Relaxed structures: Im-3m W(110) on I41/amd Sn(100)

8 cells of W(110) on 3 of Sn(100), with [001] along [001]; the film is strained by +0.8% and −2.0% in the plane and +0.7% along its normal. The learned potential PET-MAD placed the film on the substrate, for up to three pairs of terminations. DFT then relaxed up to 6 Å on each side of the interface, with the rest of the substrate held and the rest of the film rigid, and the same atoms of each slab alone.

The interface (Sn24W48), relaxed in r2SCAN+rVV10:
72
Lattice="3.1853 0 0 0 17.5094 0 0 0 35.84" pbc="T T F"
Sn 2.747 2.922 6.817
Sn 2.747 8.759 6.817
Sn 2.747 14.595 6.817
Sn 2.746 0.004 6.856
Sn 2.746 5.84 6.856
Sn 2.746 11.677 6.856
Sn 0.949 -0.001 9.575
Sn 1.422 2.917 9.556
Sn 0.949 5.835 9.575
Sn 1.422 8.753 9.556
Sn 0.949 11.671 9.575
Sn 1.422 14.589 9.556
Sn 2.683 2.81 12.551
Sn 2.856 5.939 12.551
Sn 1.41 8.746 12.615
Sn 2.856 11.556 12.551
Sn 2.683 14.684 12.552
Sn 0.885 17.502 12.618
Sn 2.707 2.846 15.505
Sn 2.823 5.905 15.507
Sn 2.823 11.599 15.506
Sn 2.707 14.659 15.505
Sn 1.231 8.753 15.56
Sn 1.114 17.507 15.56
W 1.148 2.188 17.852
W 2.765 4.373 17.899
W 1.197 6.558 17.854
W 2.8 8.751 17.896
W 1.197 10.943 17.853
W 2.765 13.128 17.899
W 1.148 15.313 17.853
W 2.73 17.505 17.896
W 2.757 2.179 20.099
W 1.173 4.373 20.099
W 2.775 6.567 20.099
W 1.186 8.751 20.108
W 2.775 10.934 20.099
W 1.173 13.128 20.099
W 2.757 15.322 20.099
W 1.16 17.505 20.107
W 1.17 2.185 22.343
W 2.766 4.373 22.341
W 1.177 6.561 22.343
W 2.771 8.751 22.347
W 1.177 10.94 22.343
W 2.766 13.128 22.341
W 1.17 15.316 22.343
W 2.761 17.505 22.347
W 2.766 2.184 24.596
W 1.174 4.373 24.596
W 2.766 6.562 24.596
W 1.174 8.75 24.596
W 2.766 10.939 24.596
W 1.174 13.128 24.596
W 2.766 15.316 24.596
W 1.174 17.505 24.596
W 1.177 2.182 26.834
W 2.769 4.371 26.834
W 1.177 6.56 26.834
W 2.769 8.748 26.834
W 1.177 10.937 26.834
W 2.769 13.126 26.834
W 1.177 15.315 26.834
W 2.769 17.503 26.834
W 2.776 2.18 28.998
W 1.183 4.369 28.998
W 2.776 6.557 28.998
W 1.183 8.746 28.998
W 2.776 10.935 28.998
W 1.183 13.123 28.998
W 2.776 15.312 28.998
W 1.183 17.501 28.998

The strained slab of Im-3m W(110) alone (W48), relaxed in r2SCAN+rVV10:
48
Lattice="3.1853 0 0 0 17.5094 0 0 0 25.6" pbc="T T F"
W 1.181 2.183 7.246
W 2.773 4.372 7.246
W 1.181 6.561 7.246
W 2.773 8.749 7.246
W 1.181 10.938 7.246
W 2.773 13.127 7.246
W 1.181 15.315 7.246
W 2.773 17.504 7.246
W 2.773 2.183 9.418
W 1.18 4.372 9.418
W 2.773 6.561 9.418
W 1.18 8.749 9.418
W 2.773 10.938 9.418
W 1.181 13.127 9.418
W 2.773 15.315 9.418
W 1.181 17.504 9.418
W 1.179 2.183 11.673
W 2.772 4.372 11.673
W 1.179 6.561 11.673
W 2.772 8.749 11.673
W 1.179 10.938 11.673
W 2.772 13.127 11.673
W 1.179 15.316 11.673
W 2.772 17.504 11.673
W 2.771 2.184 13.925
W 1.178 4.373 13.925
W 2.771 6.561 13.925
W 1.178 8.75 13.925
W 2.771 10.939 13.925
W 1.178 13.127 13.925
W 2.771 15.316 13.925
W 1.178 17.505 13.925
W 1.181 2.182 16.163
W 2.773 4.371 16.163
W 1.181 6.559 16.163
W 2.773 8.748 16.163
W 1.181 10.937 16.163
W 2.773 13.125 16.163
W 1.181 15.314 16.163
W 2.773 17.503 16.163
W 2.78 2.179 18.328
W 1.188 4.368 18.328
W 2.78 6.557 18.328
W 1.188 8.746 18.328
W 2.78 10.934 18.328
W 1.188 13.123 18.328
W 2.78 15.312 18.328
W 1.188 17.5 18.328
